Relaxed crystal structures

Ta16GaC8As7 (P-6m2), relaxed in r2SCAN:
{"group": "P-6m2", "cell": {"a": 6.639, "c": 11.883}, "sites": [["Ta", "2g", 0, 0, 0.3451], ["Ta", "2h", "1/3", "2/3", 0.1574], ["Ta", "6n", 0.4994, 0.5006, 0.3453], ["Ta", "6n", 0.8325, 0.1675, 0.1571], ["Ga", "1a", 0, 0, 0], ["C", "2i", "2/3", "1/3", 0.2516], ["C", "6n", 0.1656, 0.8344, 0.2503], ["As", "1d", "1/3", "2/3", 0.5], ["As", "3j", 0.4996, 0.5004, 0], ["As", "3k", 0.833, 0.167, 0.5]]}

Ta16SnC8As7 (P-6m2), relaxed in r2SCAN:
{"group": "P-6m2", "cell": {"a": 6.667, "c": 11.957}, "sites": [["Ta", "2g", 0, 0, 0.3454], ["Ta", "2h", "1/3", "2/3", 0.1579], ["Ta", "6n", 0.4984, 0.5016, 0.3467], ["Ta", "6n", 0.8292, 0.1708, 0.1622], ["Sn", "1a", 0, 0, 0], ["C", "2i", "2/3", "1/3", 0.2567], ["C", "6n", 0.1665, 0.8335, 0.2517], ["As", "1d", "1/3", "2/3", 0.5], ["As", "3j", 0.5009, 0.4991, 0], ["As", "3k", 0.8336, 0.1664, 0.5]]}

Ta16AgC8As7 (P-6m2), relaxed in r2SCAN:
{"group": "P-6m2", "cell": {"a": 6.625, "c": 11.996}, "sites": [["Ta", "2g", 0, 0, 0.3458], ["Ta", "2h", "1/3", "2/3", 0.1577], ["Ta", "6n", 0.4994, 0.5006, 0.3474], ["Ta", "6n", 0.8285, 0.1715, 0.1605], ["Ag", "1a", 0, 0, 0], ["C", "2i", "2/3", "1/3", 0.2551], ["C", "6n", 0.1653, 0.8347, 0.2511], ["As", "1d", "1/3", "2/3", 0.5], ["As", "3j", 0.5008, 0.4992, 0], ["As", "3k", 0.8334, 0.1666, 0.5]]}

Ta16SiC8As7 (P-6m2), relaxed in r2SCAN:
{"group": "P-6m2", "cell": {"a": 6.649, "c": 11.818}, "sites": [["Ta", "2g", 0, 0, 0.3444], ["Ta", "2h", "1/3", "2/3", 0.1568], ["Ta", "6n", 0.4997, 0.5003, 0.344], ["Ta", "6n", 0.8351, 0.1649, 0.1544], ["Si", "1a", 0, 0, 0], ["C", "2i", "2/3", "1/3", 0.2494], ["C", "6n", 0.166, 0.834, 0.25], ["As", "1d", "1/3", "2/3", 0.5], ["As", "3j", 0.4992, 0.5008, 0], ["As", "3k", 0.833, 0.167, 0.5]]}

Ta16CdC8As7 (P-6m2), relaxed in r2SCAN:
{"group": "P-6m2", "cell": {"a": 6.632, "c": 12.025}, "sites": [["Ta", "2g", 0, 0, 0.3461], ["Ta", "2h", "1/3", "2/3", 0.1583], ["Ta", "6n", 0.4989, 0.5011, 0.3477], ["Ta", "6n", 0.8278, 0.1722, 0.1624], ["Cd", "1a", 0, 0, 0], ["C", "2i", "2/3", "1/3", 0.2572], ["C", "6n", 0.1655, 0.8345, 0.2516], ["As", "1d", "1/3", "2/3", 0.5], ["As", "3j", 0.5009, 0.4991, 0], ["As", "3k", 0.8333, 0.1667, 0.5]]}

Ta16AlC8As7 (P-6m2), relaxed in r2SCAN:
{"group": "P-6m2", "cell": {"a": 6.631, "c": 11.938}, "sites": [["Ta", "2g", 0, 0, 0.3457], ["Ta", "2h", "1/3", "2/3", 0.158], ["Ta", "6n", 0.4991, 0.5009, 0.3458], ["Ta", "6n", 0.8317, 0.1683, 0.1585], ["Al", "1a", 0, 0, 0], ["C", "2i", "2/3", "1/3", 0.2529], ["C", "6n", 0.1655, 0.8345, 0.251], ["As", "1d", "1/3", "2/3", 0.5], ["As", "3j", 0.4996, 0.5004, 0], ["As", "3k", 0.833, 0.167, 0.5]]}

Ta16C8SbAs7 (P-6m2), relaxed in r2SCAN:
{"group": "P-6m2", "cell": {"a": 6.683, "c": 11.912}, "sites": [["Ta", "2g", 0, 0, 0.3447], ["Ta", "2h", "1/3", "2/3", 0.1572], ["Ta", "6n", 0.4987, 0.5013, 0.3461], ["Ta", "6n", 0.829, 0.171, 0.1617], ["C", "2i", "2/3", "1/3", 0.2565], ["C", "6n", 0.1669, 0.8331, 0.2514], ["Sb", "1a", 0, 0, 0], ["As", "1d", "1/3", "2/3", 0.5], ["As", "3j", 0.5011, 0.4989, 0], ["As", "3k", 0.8338, 0.1662, 0.5]]}

Ta16C8SbAs7 (P-6m2), relaxed in PBEsol:
{"group": "P-6m2", "cell": {"a": 6.608, "c": 11.959}, "sites": [["Ta", "2g", 0, 0, 0.345], ["Ta", "2h", "1/3", "2/3", 0.1569], ["Ta", "6n", 0.4986, 0.5014, 0.3465], ["Ta", "6n", 0.829, 0.171, 0.1617], ["C", "2i", "2/3", "1/3", 0.2568], ["C", "6n", 0.167, 0.833, 0.2514], ["Sb", "1a", 0, 0, 0], ["As", "1d", "1/3", "2/3", 0.5], ["As", "3j", 0.5013, 0.4987, 0], ["As", "3k", 0.8339, 0.1661, 0.5]]}

Ta16GeC8As7 (P-6m2), relaxed in r2SCAN:
{"group": "P-6m2", "cell": {"a": 6.657, "c": 11.827}, "sites": [["Ta", "2g", 0, 0, 0.3443], ["Ta", "2h", "1/3", "2/3", 0.1567], ["Ta", "6n", 0.4995, 0.5005, 0.3444], ["Ta", "6n", 0.8336, 0.1664, 0.156], ["Ge", "1a", 0, 0, 0], ["C", "2i", "2/3", "1/3", 0.2506], ["C", "6n", 0.1662, 0.8338, 0.2501], ["As", "1d", "1/3", "2/3", 0.5], ["As", "3j", 0.4997, 0.5003, 0], ["As", "3k", 0.8332, 0.1668, 0.5]]}

Ta2GaC (P63/mmc), no spin, relaxed in r2SCAN:
{"group": "P6_3/mmc", "cell": {"a": 3.105, "c": 13.572}, "sites": [["Ta", "4f", "1/3", "2/3", 0.5909], ["C", "2a", 0, 0, 0], ["Ga", "2c", "1/3", "2/3", 0.25]]}

Ta2AlC (P63/mmc), no spin, relaxed in r2SCAN:
{"group": "P6_3/mmc", "cell": {"a": 3.075, "c": 13.932}, "sites": [["Ta", "4f", "1/3", "2/3", 0.5904], ["C", "2a", 0, 0, 0], ["Al", "2c", "1/3", "2/3", 0.25]]}
